Relaxed structures from a DFT study of VOCl3 adsorbed on hydroxylated α-Al2O3(0001), with 15.3 bridging OH per nm²

They can include metastable forms and reference structures, such as a clean host or a free molecule. Learned potentials proposed many of the starting structures, and made any amorphous part.

The free adsorbate (3 Cl, 1 O and 1 V atoms), relaxed in r2SCAN+rVV10:
5
pbc="F F F"
V -0.061 -0.035 -0.056
O -1.116 -0.652 -1.021
Cl 1.853 -0.153 -0.995
Cl -0.597 1.999 0.311
Cl -0.079 -1.158 1.761

A slab (49 Al, 3 Cl, 21 H, 85 O and 1 V atoms), relaxed in r2SCAN+rVV10 with the first 35 atoms held:
159
Lattice="12.5758 0 0 -6.2879 10.891 0 0 0 28" pbc="T T F"
Al 0.001 0 5
Al 8.085 1.556 5
Al 3.594 3.112 5
Al -0.897 4.668 5
Al 7.187 6.224 5
Al 2.696 7.78 5
Al -1.796 9.335 5
O 11.002 0.59 5.137
O 1.299 1.069 5.137
O 3.871 1.453 5.137
O 6.511 2.146 5.137
O 9.383 2.625 5.137
O -0.621 3.009 5.137
O 2.019 3.702 5.137
O 4.892 4.181 5.137
O 7.464 4.565 5.137
O -2.472 5.258 5.137
O 0.401 5.737 5.137
O 2.972 6.121 5.137
O 5.612 6.814 5.137
O -4.091 7.293 5.137
O -1.519 7.677 5.137
O 1.121 8.369 5.137
O 3.994 8.848 5.137
O 6.565 9.233 5.137
O -3.37 9.925 5.137
O -0.498 10.404 5.137
O 2.074 10.789 5.137
Al 5.391 1.038 6.002
Al 0.899 2.594 6.002
Al 8.984 4.149 6.002
Al 4.492 5.705 6.002
Al 0.001 7.261 6.002
Al -4.49 8.817 6.002
Al 3.594 10.373 6.002
Al 2.696 0.519 6.281
Al 10.78 2.075 6.281
Al 6.289 3.631 6.281
Al 1.797 5.187 6.281
Al -2.695 6.742 6.281
Al 5.391 8.299 6.281
Al 0.899 9.854 6.28
O 4.276 0.065 7.28
O 6.789 0.559 7.278
O 9.598 0.933 7.279
O -0.216 1.622 7.281
O 2.297 2.116 7.279
O 5.107 2.489 7.278
O 7.869 3.177 7.28
O 10.382 3.671 7.278
O 0.615 4.045 7.28
O 3.376 4.732 7.281
O 5.89 5.226 7.278
O 8.699 5.6 7.279
O -1.115 6.289 7.28
O 1.399 6.782 7.278
O 4.207 7.156 7.279
O 6.97 7.844 7.28
O -3.092 8.338 7.278
O -0.283 8.712 7.279
O 2.479 9.401 7.279
O 4.992 9.894 7.278
O -4.775 10.268 7.279
Al -0.898 4.667 8.15
Al 2.695 7.778 8.15
Al 8.086 1.554 8.151
Al 3.595 3.11 8.15
Al 7.187 6.221 8.152
Al -1.795 9.333 8.151
Al -6.286 10.89 8.151
Al 5.389 1.037 8.611
Al 0.896 2.595 8.612
Al 8.978 4.149 8.612
Al 4.489 5.706 8.612
Al -0.003 7.262 8.611
Al -4.494 8.816 8.611
Al 3.591 10.374 8.612
O 8.361 0.12 9.464
O 11.186 0.478 9.47
O 1.111 0.964 9.465
O 3.867 1.675 9.458
O 6.696 2.033 9.465
O 9.198 2.52 9.466
O -0.622 3.232 9.465
O 2.202 3.592 9.477
O 4.701 4.077 9.469
O 7.46 4.787 9.464
O -2.29 5.145 9.467
O 0.212 5.632 9.464
O 2.969 6.339 9.466
O 5.797 6.701 9.465
O 8.298 7.187 9.467
O -1.521 7.899 9.464
O 1.305 8.258 9.466
O 3.807 8.742 9.464
O 6.564 9.456 9.463
O -3.187 9.812 9.466
O -0.684 10.299 9.466
Al 2.696 0.515 10.381
Al 10.78 2.073 10.388
Al 6.289 3.626 10.391
Al 1.793 5.186 10.389
Al -2.696 6.741 10.387
Al 5.392 8.296 10.384
Al 0.9 9.852 10.388
Al 12.554 0.019 10.724
Al 8.063 1.576 10.722
Al 3.575 3.127 10.721
Al -0.924 4.688 10.718
Al 7.162 6.24 10.725
Al 2.675 7.8 10.719
Al -1.818 9.355 10.722
O 6.939 0.442 11.608
H 4.82 0.603 11.646
O 9.604 1.099 11.569
O -0.421 1.541 11.631
O 2.449 1.994 11.602
O 5.115 2.647 11.558
O 7.66 3.096 11.627
O -2.044 3.555 11.611
O 0.617 4.219 11.575
O 6.029 5.111 11.602
O 8.705 5.765 11.566
O -1.322 6.209 11.628
O 1.543 6.668 11.598
H -0.571 6.827 11.644
O 4.217 7.321 11.556
O 6.762 7.763 11.629
O -2.944 8.223 11.61
O -0.278 8.878 11.569
O 2.272 9.317 11.63
O 5.14 9.777 11.609
O -4.768 10.433 11.566
O -2.219 10.877 11.626
H 0.333 2.155 11.652
H 8.409 3.716 11.653
O 3.176 4.648 11.655
H 3.934 5.261 11.65
H 7.516 8.376 11.651
H 3.026 9.931 11.654
H 7.329 0.163 12.439
H 2.846 1.698 12.425
H -1.646 3.27 12.437
H 1.915 6.416 12.446
H -2.551 7.937 12.437
H 5.53 9.488 12.437
H 9.767 1.363 12.474
H 5.279 2.893 12.47
H 0.745 4.522 12.473
H 6.371 4.83 12.454
H 8.871 6.012 12.475
H 4.391 7.553 12.467
H -0.112 9.142 12.473
H -4.596 10.688 12.472
O 4.78 3.919 14.217
Cl 1.828 3.151 14.542
Cl 3.157 6.506 14.631
V 3.501 4.412 14.967
Cl 3.91 4.198 17.052

A slab (49 Al, 3 Cl, 21 H, 85 O and 1 V atoms), relaxed in r2SCAN+rVV10 with the first 35 atoms held:
159
Lattice="12.5758 0 0 -6.2879 10.891 0 0 0 28" pbc="T T F"
Al 0.001 0 5
Al 8.085 1.556 5
Al 3.594 3.112 5
Al -0.897 4.668 5
Al 7.187 6.224 5
Al 2.696 7.78 5
Al -1.796 9.335 5
O 11.002 0.59 5.137
O 1.299 1.069 5.137
O 3.871 1.453 5.137
O 6.511 2.146 5.137
O 9.383 2.625 5.137
O -0.621 3.009 5.137
O 2.019 3.702 5.137
O 4.892 4.181 5.137
O 7.464 4.565 5.137
O -2.472 5.258 5.137
O 0.401 5.737 5.137
O 2.972 6.121 5.137
O 5.612 6.814 5.137
O -4.091 7.293 5.137
O -1.519 7.677 5.137
O 1.121 8.369 5.137
O 3.994 8.848 5.137
O 6.565 9.233 5.137
O -3.37 9.925 5.137
O -0.498 10.404 5.137
O 2.074 10.789 5.137
Al 5.391 1.038 6.002
Al 0.899 2.594 6.002
Al 8.984 4.149 6.002
Al 4.492 5.705 6.002
Al 0.001 7.261 6.002
Al -4.49 8.817 6.002
Al 3.594 10.373 6.002
Al 2.696 0.519 6.281
Al 10.78 2.075 6.281
Al 6.289 3.631 6.281
Al 1.797 5.187 6.281
Al -2.694 6.743 6.281
Al 5.39 8.298 6.281
Al 0.899 9.854 6.281
O 4.275 0.065 7.281
O 6.788 0.559 7.279
O 9.597 0.933 7.279
O -0.216 1.622 7.28
O 2.297 2.115 7.278
O 5.106 2.489 7.279
O 7.868 3.177 7.281
O 10.382 3.671 7.278
O 0.615 4.045 7.279
O 3.377 4.733 7.28
O 5.89 5.228 7.279
O 8.7 5.601 7.279
O -1.114 6.289 7.28
O 1.399 6.783 7.278
O 4.208 7.156 7.279
O 6.97 7.845 7.281
O -3.093 8.338 7.279
O -0.283 8.713 7.279
O 2.478 9.401 7.28
O 4.992 9.894 7.278
O -4.775 10.268 7.279
Al 0.001 0 8.149
Al 8.085 1.555 8.152
Al 3.594 3.111 8.151
Al -0.897 4.666 8.151
Al 7.187 6.222 8.151
Al 2.696 7.778 8.151
Al -1.795 9.334 8.151
Al 5.387 1.038 8.612
Al 0.896 2.595 8.611
Al 8.98 4.15 8.611
Al 4.489 5.707 8.612
Al -0.001 7.262 8.611
Al -4.494 8.818 8.612
Al 3.59 10.374 8.611
O 8.36 0.121 9.464
O 11.185 0.48 9.465
O 1.112 0.965 9.464
O 3.868 1.676 9.464
O 6.694 2.034 9.468
O 9.196 2.521 9.467
O -0.623 3.232 9.464
O 2.203 3.589 9.468
O 4.704 4.076 9.465
O 7.461 4.789 9.462
O -2.287 5.145 9.466
O 0.214 5.632 9.466
O 2.969 6.344 9.462
O 5.798 6.705 9.47
O 8.296 7.19 9.47
O -1.52 7.9 9.462
O 1.304 8.258 9.468
O 3.805 8.744 9.464
O 6.563 9.454 9.466
O -3.187 9.813 9.469
O -0.685 10.3 9.467
Al 2.695 0.518 10.386
Al 10.78 2.074 10.387
Al 6.288 3.63 10.386
Al 1.798 5.185 10.387
Al -2.692 6.74 10.383
Al 5.387 8.297 10.39
Al 0.9 9.853 10.388
Al 12.552 0.021 10.718
Al 8.061 1.578 10.723
Al 3.571 3.132 10.723
Al -0.919 4.687 10.722
Al 7.165 6.244 10.724
Al 2.672 7.799 10.722
Al -1.818 9.355 10.722
O 6.938 0.444 11.611
O 9.602 1.102 11.569
O -0.423 1.54 11.628
O 2.447 1.998 11.611
H 0.329 2.156 11.65
O 5.112 2.655 11.568
O 7.659 3.1 11.629
O -2.044 3.555 11.611
H 8.411 3.717 11.65
O 0.622 4.21 11.568
O 3.17 4.654 11.628
O 6.033 5.113 11.599
H 3.924 5.268 11.647
O 8.709 5.763 11.56
O -1.32 6.209 11.628
O 1.548 6.667 11.611
H -0.566 6.822 11.65
O 4.214 7.322 11.563
O -2.939 8.218 11.606
O -0.277 8.879 11.568
O 2.273 9.321 11.629
O 5.133 9.782 11.596
H 3.027 9.935 11.647
O -4.772 10.437 11.566
O -2.221 10.874 11.632
H 4.82 0.598 11.654
O 6.766 7.762 11.652
H 7.516 8.382 11.658
H 7.334 0.159 12.438
H 2.845 1.714 12.437
H -1.648 3.271 12.437
H 6.412 4.838 12.437
H 1.945 6.382 12.438
H -2.538 7.921 12.427
H 5.482 9.516 12.449
H 9.769 1.363 12.474
H 5.283 2.912 12.474
H 0.79 4.468 12.474
H 8.882 5.993 12.472
H 4.379 7.575 12.471
H -0.109 9.135 12.475
H -4.623 10.721 12.467
Cl -4.163 9.042 14.544
Cl 7.272 5.694 14.733
Cl 4.915 8.408 14.756
V 6.892 7.735 15.27
O 6.965 7.789 16.823

A slab (49 Al, 3 Cl, 21 H, 85 O and 1 V atoms), relaxed in r2SCAN+rVV10 with the first 35 atoms held:
159
Lattice="12.5758 0 0 -6.2879 10.891 0 0 0 28" pbc="T T F"
Al 0.001 0 5
Al 8.085 1.556 5
Al 3.594 3.112 5
Al -0.897 4.668 5
Al 7.187 6.224 5
Al 2.696 7.78 5
Al -1.796 9.335 5
O 11.002 0.59 5.137
O 1.299 1.069 5.137
O 3.871 1.453 5.137
O 6.511 2.146 5.137
O 9.383 2.625 5.137
O -0.621 3.009 5.137
O 2.019 3.702 5.137
O 4.892 4.181 5.137
O 7.464 4.565 5.137
O -2.472 5.258 5.137
O 0.401 5.737 5.137
O 2.972 6.121 5.137
O 5.612 6.814 5.137
O -4.091 7.293 5.137
O -1.519 7.677 5.137
O 1.121 8.369 5.137
O 3.994 8.848 5.137
O 6.565 9.233 5.137
O -3.37 9.925 5.137
O -0.498 10.404 5.137
O 2.074 10.789 5.137
Al 5.391 1.038 6.002
Al 0.899 2.594 6.002
Al 8.984 4.149 6.002
Al 4.492 5.705 6.002
Al 0.001 7.261 6.002
Al -4.49 8.817 6.002
Al 3.594 10.373 6.002
Al 2.696 0.519 6.281
Al 10.78 2.075 6.28
Al 6.289 3.631 6.281
Al 1.798 5.187 6.281
Al -2.694 6.743 6.28
Al 5.39 8.299 6.281
Al 0.899 9.854 6.281
O 4.275 0.065 7.281
O 6.788 0.559 7.278
O 9.598 0.933 7.279
O -0.216 1.622 7.279
O 2.298 2.115 7.278
O 5.106 2.489 7.279
O 7.869 3.177 7.28
O 10.382 3.671 7.278
O 0.615 4.045 7.279
O 3.377 4.733 7.28
O 5.89 5.228 7.279
O 8.7 5.601 7.279
O -1.114 6.289 7.28
O 1.399 6.783 7.278
O 4.209 7.156 7.279
O 6.97 7.845 7.281
O -3.093 8.338 7.279
O -0.283 8.712 7.279
O 2.479 9.401 7.28
O 4.993 9.894 7.278
O -4.775 10.268 7.28
Al 7.188 6.222 8.15
Al 0.001 0 8.15
Al 8.086 1.554 8.151
Al 3.594 3.111 8.151
Al -0.897 4.666 8.15
Al 2.697 7.778 8.152
Al -1.795 9.333 8.151
Al 5.387 1.038 8.611
Al 0.896 2.594 8.611
Al 8.981 4.149 8.61
Al 4.49 5.707 8.613
Al -0.001 7.261 8.611
Al -4.495 8.818 8.612
Al 3.591 10.373 8.612
O 8.36 0.122 9.463
O 11.186 0.479 9.465
O 1.111 0.964 9.463
O 3.868 1.676 9.464
O 6.694 2.034 9.467
O 9.196 2.521 9.466
O -0.623 3.232 9.463
O 2.203 3.589 9.468
O 4.704 4.075 9.463
O 7.462 4.788 9.46
O -2.286 5.145 9.465
O 0.215 5.632 9.466
O 2.971 6.344 9.464
O 5.798 6.705 9.471
O 8.298 7.189 9.469
O -1.52 7.899 9.462
O 1.305 8.257 9.468
O 3.806 8.742 9.464
O 6.562 9.452 9.467
O -3.187 9.812 9.469
O -0.685 10.3 9.467
Al 2.695 0.518 10.385
Al 10.78 2.073 10.387
Al 6.287 3.629 10.383
Al 1.799 5.185 10.388
Al -2.691 6.739 10.382
Al 5.386 8.296 10.394
Al 0.9 9.853 10.386
Al 12.552 0.019 10.72
Al 8.061 1.577 10.723
Al 3.571 3.132 10.723
Al -0.918 4.686 10.722
Al 7.168 6.24 10.72
Al 2.674 7.799 10.724
Al -1.818 9.356 10.723
O 6.937 0.444 11.61
O 9.602 1.102 11.568
O -0.423 1.54 11.628
O 2.446 1.999 11.61
H 0.331 2.154 11.65
O 5.112 2.655 11.566
O 7.658 3.1 11.628
O -2.043 3.555 11.611
H 8.409 3.716 11.648
O 0.622 4.21 11.568
O 3.171 4.654 11.628
O 6.03 5.113 11.591
H 3.924 5.269 11.648
O 8.712 5.759 11.557
O -1.319 6.208 11.628
O 1.549 6.666 11.611
H -0.564 6.821 11.649
O 4.214 7.328 11.573
O 6.777 7.76 11.646
O -2.937 8.218 11.611
H 7.525 8.384 11.643
O -0.277 8.878 11.568
O 2.271 9.322 11.626
O 5.132 9.781 11.595
H 3.026 9.935 11.645
O -4.769 10.436 11.559
O -2.221 10.875 11.631
H 4.821 0.599 11.653
H 7.336 0.156 12.435
H 2.842 1.711 12.436
H -1.643 3.267 12.435
H 6.396 4.838 12.434
H 1.947 6.384 12.438
H -2.528 7.917 12.426
H 9.768 1.363 12.474
H 5.285 2.908 12.473
H 0.79 4.47 12.473
H 8.896 5.981 12.469
H 4.371 7.594 12.481
H -0.106 9.134 12.473
H 5.441 9.522 12.465
H -4.618 10.703 12.465
O 5.351 8.185 14.288
Cl -4.308 9.098 14.509
Cl 7.157 5.708 14.667
V 6.675 7.77 15.012
Cl 6.316 7.976 17.107

A slab (49 Al, 3 Cl, 21 H, 85 O and 1 V atoms), relaxed in r2SCAN+rVV10 with the first 35 atoms held:
159
Lattice="12.5758 0 0 -6.2879 10.891 0 0 0 28" pbc="T T F"
Al 0.001 0 5
Al 8.085 1.556 5
Al 3.594 3.112 5
Al -0.897 4.668 5
Al 7.187 6.224 5
Al 2.696 7.78 5
Al -1.796 9.335 5
O 11.002 0.59 5.137
O 1.299 1.069 5.137
O 3.871 1.453 5.137
O 6.511 2.146 5.137
O 9.383 2.625 5.137
O -0.621 3.009 5.137
O 2.019 3.702 5.137
O 4.892 4.181 5.137
O 7.464 4.565 5.137
O -2.472 5.258 5.137
O 0.401 5.737 5.137
O 2.972 6.121 5.137
O 5.612 6.814 5.137
O -4.091 7.293 5.137
O -1.519 7.677 5.137
O 1.121 8.369 5.137
O 3.994 8.848 5.137
O 6.565 9.233 5.137
O -3.37 9.925 5.137
O -0.498 10.404 5.137
O 2.074 10.789 5.137
Al 5.391 1.038 6.002
Al 0.899 2.594 6.002
Al 8.984 4.149 6.002
Al 4.492 5.705 6.002
Al 0.001 7.261 6.002
Al -4.49 8.817 6.002
Al 3.594 10.373 6.002
Al 2.696 0.519 6.281
Al 10.78 2.075 6.281
Al 6.289 3.631 6.281
Al 1.797 5.187 6.281
Al -2.694 6.743 6.281
Al 5.39 8.298 6.281
Al 0.899 9.854 6.281
O 4.276 0.066 7.28
O 6.789 0.559 7.278
O 9.598 0.933 7.28
O -0.216 1.621 7.28
O 2.297 2.114 7.278
O 5.106 2.489 7.279
O 7.868 3.177 7.28
O 10.382 3.671 7.277
O 0.614 4.044 7.279
O 3.377 4.733 7.28
O 5.891 5.227 7.278
O 8.699 5.601 7.279
O -1.114 6.289 7.28
O 1.399 6.782 7.279
O 4.208 7.157 7.28
O 6.97 7.845 7.281
O -3.092 8.338 7.278
O -0.283 8.712 7.279
O 2.479 9.4 7.281
O 4.992 9.895 7.279
O -4.775 10.269 7.279
Al 0.001 -0.001 8.151
Al 8.086 1.555 8.15
Al 3.594 3.111 8.151
Al -0.898 4.666 8.151
Al 7.188 6.222 8.151
Al 2.696 7.778 8.152
Al -1.795 9.333 8.15
Al 5.388 1.038 8.611
Al 0.895 2.596 8.611
Al 8.98 4.151 8.611
Al 4.489 5.706 8.612
Al -0.002 7.261 8.612
Al -4.493 8.818 8.611
Al 3.591 10.374 8.612
O 8.359 0.12 9.463
O 11.187 0.479 9.473
O 1.109 0.967 9.469
O 3.869 1.676 9.463
O 6.693 2.034 9.468
O 9.194 2.519 9.463
O -0.626 3.228 9.463
O 2.206 3.59 9.463
O 4.706 4.076 9.467
O 7.462 4.789 9.465
O -2.288 5.147 9.465
O 0.213 5.63 9.465
O 2.971 6.344 9.464
O 5.796 6.701 9.468
O 8.298 7.189 9.467
O -1.52 7.9 9.464
O 1.305 8.257 9.468
O 3.807 8.744 9.467
O 6.561 9.456 9.461
O -3.184 9.813 9.464
O -0.683 10.3 9.466
Al 2.699 0.518 10.384
Al 10.776 2.074 10.387
Al 6.289 3.629 10.388
Al 1.798 5.185 10.388
Al -2.693 6.741 10.386
Al 5.39 8.296 10.385
Al 0.9 9.852 10.387
Al 12.557 0.017 10.723
Al 8.061 1.575 10.72
Al 3.571 3.132 10.722
Al -0.918 4.688 10.723
Al 7.164 6.244 10.723
Al 2.672 7.798 10.725
Al -1.817 9.356 10.722
O -4.759 10.427 11.548
O 6.94 0.443 11.612
O 9.604 1.098 11.562
O 2.441 2 11.603
H 0.334 2.156 11.649
O 5.112 2.655 11.568
O 7.663 3.097 11.629
O -2.054 3.559 11.591
H 8.417 3.711 11.644
O 0.624 4.207 11.551
O 3.169 4.651 11.629
O 6.041 5.111 11.612
O 8.705 5.769 11.57
O -1.322 6.207 11.629
O 1.544 6.667 11.605
O 4.215 7.323 11.568
O 6.764 7.767 11.629
O -2.941 8.223 11.612
H 7.518 8.38 11.643
O -0.277 8.88 11.569
O 2.273 9.32 11.63
O 5.144 9.779 11.612
H 3.026 9.935 11.65
O -2.22 10.877 11.628
H 4.819 0.602 11.653
O -0.418 1.537 11.651
H 3.921 5.267 11.654
H -0.565 6.817 11.653
H 7.34 0.157 12.436
H 2.81 1.726 12.445
H 6.44 4.823 12.436
H 1.913 6.375 12.441
H -2.536 7.934 12.434
H 5.543 9.483 12.434
H 9.761 1.358 12.469
H 5.275 2.915 12.474
H -1.723 3.308 12.455
H 0.824 4.354 12.475
H 8.87 6.036 12.473
H 4.381 7.579 12.475
H -0.111 9.142 12.473
H -4.57 10.637 12.462
O 0.731 2.757 14.195
Cl 10.335 2.212 14.712
Cl -5.875 10.634 14.659
V -0.157 1.778 15.02
Cl 0.25 2.177 17.078
